Relaxed surfaces of CrAl7 (Cmmm)

Miller indices refer to the conventional cell with roughly a = 7.9 Å, b = 5.6 Å, c = 5.6 Å. A slab's termination, or an adsorbate's site, needn't be the most stable one. Unless it was free, the lattice is the bulk crystal's, which may come from another functional.

A (110) slab (42 Al and 6 Cr atoms), relaxed in r2SCAN with the first 16 atoms held:
48
Lattice="5.5451 0 0 0 9.7348 0 0 0 25.7585" pbc="T T F"
Al 1.362 2.413 11.731
Al 4.183 2.413 11.731
Cr 0 4.847 11.731
Al 2.773 4.847 11.731
Al 1.362 7.281 11.731
Al 4.183 7.281 11.731
Cr 0 9.715 11.731
Al 2.773 9.715 11.731
Al 1.362 0.788 14.027
Al 4.183 0.788 14.027
Al 0 3.221 14.027
Al 2.773 3.221 14.027
Al 1.362 5.655 14.027
Al 4.183 5.655 14.027
Al 0 8.089 14.027
Al 2.773 8.089 14.027
Al 2.773 3.252 7.039
Al 2.773 8.12 7.039
Al 1.346 0.801 7.08
Al 4.199 0.801 7.08
Al 1.346 5.668 7.08
Al 4.199 5.668 7.08
Cr 0 3.2 7.291
Cr 0 8.068 7.291
Al 2.773 1.627 9.385
Al 1.373 4.05 9.447
Al 4.172 4.05 9.447
Al 2.773 6.495 9.385
Al 1.373 8.918 9.447
Al 4.172 8.918 9.447
Al 0 1.58 9.456
Al 0 6.448 9.456
Cr 0 1.604 16.277
Al 2.773 1.575 16.342
Al 1.364 4.025 16.33
Al 4.181 4.025 16.33
Al 2.773 6.442 16.342
Cr 0 6.472 16.277
Al 1.364 8.892 16.33
Al 4.181 8.892 16.33
Al 1.375 2.376 18.624
Al 4.17 2.376 18.624
Al 1.375 7.243 18.624
Al 4.17 7.243 18.624
Al 2.773 4.796 18.713
Al 0 4.866 18.675
Al 0 9.734 18.675
Al 2.773 9.663 18.713

A (201) slab (56 Al and 8 Cr atoms), relaxed in r2SCAN:
64
Lattice="5.6262 0 0 0 13.642 0 0 0 27.1965" pbc="T T F"
Al 0 13.493 7.116
Al 2.813 13.524 7.221
Al 1.428 4.362 7.99
Al 4.198 4.362 7.99
Al 1.379 11.248 7.974
Al 4.247 11.248 7.974
Al 0 2.141 8.607
Al 2.813 9.005 8.684
Cr 2.813 2.144 8.823
Cr 0 9.097 8.846
Al 1.4 6.741 9.441
Al 4.226 6.741 9.441
Al 1.39 13.557 9.625
Al 4.236 13.557 9.625
Al 0 4.442 10.371
Al 2.813 4.487 10.377
Al 2.813 11.243 10.383
Al 0 11.31 10.432
Al 1.391 2.149 11.156
Al 4.235 2.149 11.156
Al 1.422 8.952 11.17
Al 4.204 8.952 11.17
Al 0 6.696 11.907
Cr 2.813 6.714 11.998
Cr 0 13.546 12.038
Al 2.813 13.518 11.997
Al 1.412 4.447 12.813
Al 4.214 4.447 12.813
Al 1.41 11.252 12.814
Al 4.216 11.252 12.814
Al 0 2.142 13.598
Al 2.813 2.148 13.596
Al 0 8.944 13.601
Al 2.813 8.95 13.599
Al 1.401 6.644 14.383
Al 4.225 6.644 14.383
Al 1.403 13.481 14.382
Al 4.223 13.481 14.382
Cr 0 4.377 15.198
Al 0 11.215 15.199
Cr 2.813 11.187 15.159
Al 2.813 4.395 15.29
Al 1.391 2.139 16.026
Al 4.235 2.139 16.026
Al 1.422 8.943 16.041
Al 4.205 8.943 16.041
Al 0 6.604 16.82
Al 2.813 6.649 16.826
Al 2.813 13.423 16.764
Al 0 13.491 16.814
Al 1.423 11.177 17.571
Al 4.203 11.177 17.571
Al 1.413 4.35 17.756
Al 4.213 4.35 17.756
Cr 2.813 1.995 18.35
Cr 0 8.947 18.373
Al 0 2.086 18.512
Al 2.813 8.951 18.589
Al 1.385 6.73 19.206
Al 4.242 6.73 19.206
Al 1.434 13.486 19.222
Al 4.192 13.486 19.222
Al 0 11.21 19.976
Al 2.813 11.241 20.081
